Relaxed point defects in Cd7ZnTe8 (F-43m)

Each is one defect in a periodic cell, named by the atoms that it adds and removes. Nearby atoms may have rearranged, and its site needn't be the most stable one. Unless it was free, the lattice is the bulk crystal's, which may come from another functional.

One interstitial Na atom (Cd56NaTe64Zn8, charge +1), relaxed in r2SCAN+rVV10:
129
Lattice="-12.9239 0 12.9239 0 12.9239 12.9239 -12.9239 12.9239 0" pbc="T T T"
Cd -0.002 0.003 0.005
Cd -6.459 6.46 0.008
Te -1.615 1.617 1.617
Te -4.845 4.847 1.618
Te -8.077 8.079 1.618
Te -11.303 11.306 1.6
Cd -12.908 9.723 3.261
Cd -9.724 12.909 3.262
Te -4.843 1.621 4.844
Te -1.617 4.847 4.845
Te -11.303 8.072 4.847
Te -8.069 11.306 4.847
Te -8.004 4.917 4.915
Te -4.912 8.009 4.914
Te -14.472 11.387 4.916
Te -11.383 14.477 4.916
Cd -6.458 0.008 6.459
Cd -12.923 6.468 6.469
Zn -6.46 6.464 6.461
Cd -0.007 6.459 6.46
Cd -16.136 9.705 6.459
Cd -9.69 9.691 6.486
Zn -12.925 12.927 6.471
Cd -6.467 12.924 6.467
Cd -9.703 16.137 6.458
Cd -16.155 16.155 6.48
Te -4.915 4.917 8.004
Te -8.007 8.012 8.008
Te -11.376 11.379 8.004
Te -14.473 14.476 8.009
Te -8.077 1.619 8.078
Te -11.303 4.85 8.071
Te -14.536 8.084 8.083
Te -1.617 8.079 8.078
Te -17.765 11.316 8.073
Te -4.847 11.307 8.07
Te -8.08 14.538 8.081
Te -11.312 17.769 8.073
Cd -12.908 3.26 9.726
Cd -16.135 6.454 9.707
Cd -9.689 6.484 9.691
Cd -19.373 9.706 9.707
Cd -12.895 9.699 9.699
Cd -6.484 9.691 9.691
Cd -16.146 12.944 9.694
Cd -9.698 12.895 9.699
Cd -3.26 12.907 9.727
Cd -12.944 16.148 9.694
Cd -6.455 16.135 9.707
Cd -19.361 16.153 9.684
Cd -16.154 19.36 9.684
Cd -9.705 19.372 9.708
Te -11.301 1.602 11.303
Te -8.068 4.85 11.304
Te -17.764 8.076 11.312
Te -4.846 8.073 11.303
Te -14.54 11.309 11.308
Te -1.599 11.305 11.305
Te -11.306 14.544 11.307
Te -8.072 17.768 11.313
Te -14.471 4.917 11.387
Te -11.374 8.009 11.375
Te -20.931 11.371 11.369
Te -8.005 11.378 11.376
Te -17.834 14.481 11.377
Te -4.914 14.475 11.387
Te -14.475 17.84 11.378
Te -11.366 20.936 11.368
Cd -9.723 3.26 12.91
Zn -12.924 6.473 12.925
Cd -6.466 6.468 12.925
Cd -16.147 9.693 12.946
Cd -9.697 9.698 12.898
Cd -3.259 9.723 12.911
Zn -19.359 12.894 12.891
Cd -12.919 12.921 12.92
Zn -6.472 12.926 12.926
Cd -9.693 16.148 12.946
Cd -16.148 16.151 12.908
Zn -12.891 19.363 12.891
Te -21.017 14.389 14.386
Te -14.389 21.018 14.39
Te -11.385 4.918 14.472
Te -14.473 8.011 14.473
Te -8.081 8.084 14.537
Te -11.308 11.309 14.54
Te -17.837 11.38 14.475
Te -4.916 11.388 14.472
Te -14.54 14.541 14.541
Te -8.009 14.476 14.474
Te -11.378 17.841 14.476
Te -17.771 17.776 14.578
Cd -19.539 16.025 16.025
Cd -16.025 19.54 16.033
Cd -9.704 6.454 16.137
Cd -12.944 9.692 16.149
Cd -6.456 9.705 16.137
Cd -9.693 12.943 16.148
Cd -12.905 16.149 16.149
Cd -16.154 6.477 16.156
Cd -19.361 9.683 16.155
Cd -16.149 12.903 16.15
Cd -25.836 16.155 16.156
Cd -6.479 16.155 16.156
Cd -9.684 19.36 16.155
Cd -16.155 25.835 16.156
Te -11.311 8.076 17.765
Te -8.072 11.315 17.766
Te -14.475 11.38 17.837
Te -11.375 14.48 17.836
Te -17.769 14.578 17.771
Te -20.933 17.834 17.831
Na -17.759 17.752 17.768
Te -14.574 17.773 17.774
Te -17.831 20.937 17.832
Cd -16.153 9.684 19.364
Cd -9.705 9.706 19.375
Zn -12.89 12.894 19.359
Cd -9.683 16.154 19.364
Cd -16.025 16.024 19.546
Zn -19.471 19.471 19.471
Te -11.368 11.371 20.931
Te -17.831 17.834 20.936
Te -14.385 14.387 21.02
Te -20.973 20.977 20.974
Cd -25.825 22.607 22.608
Cd -22.606 25.822 22.608
Cd -16.154 16.155 25.84
Cd -22.606 22.607 25.828
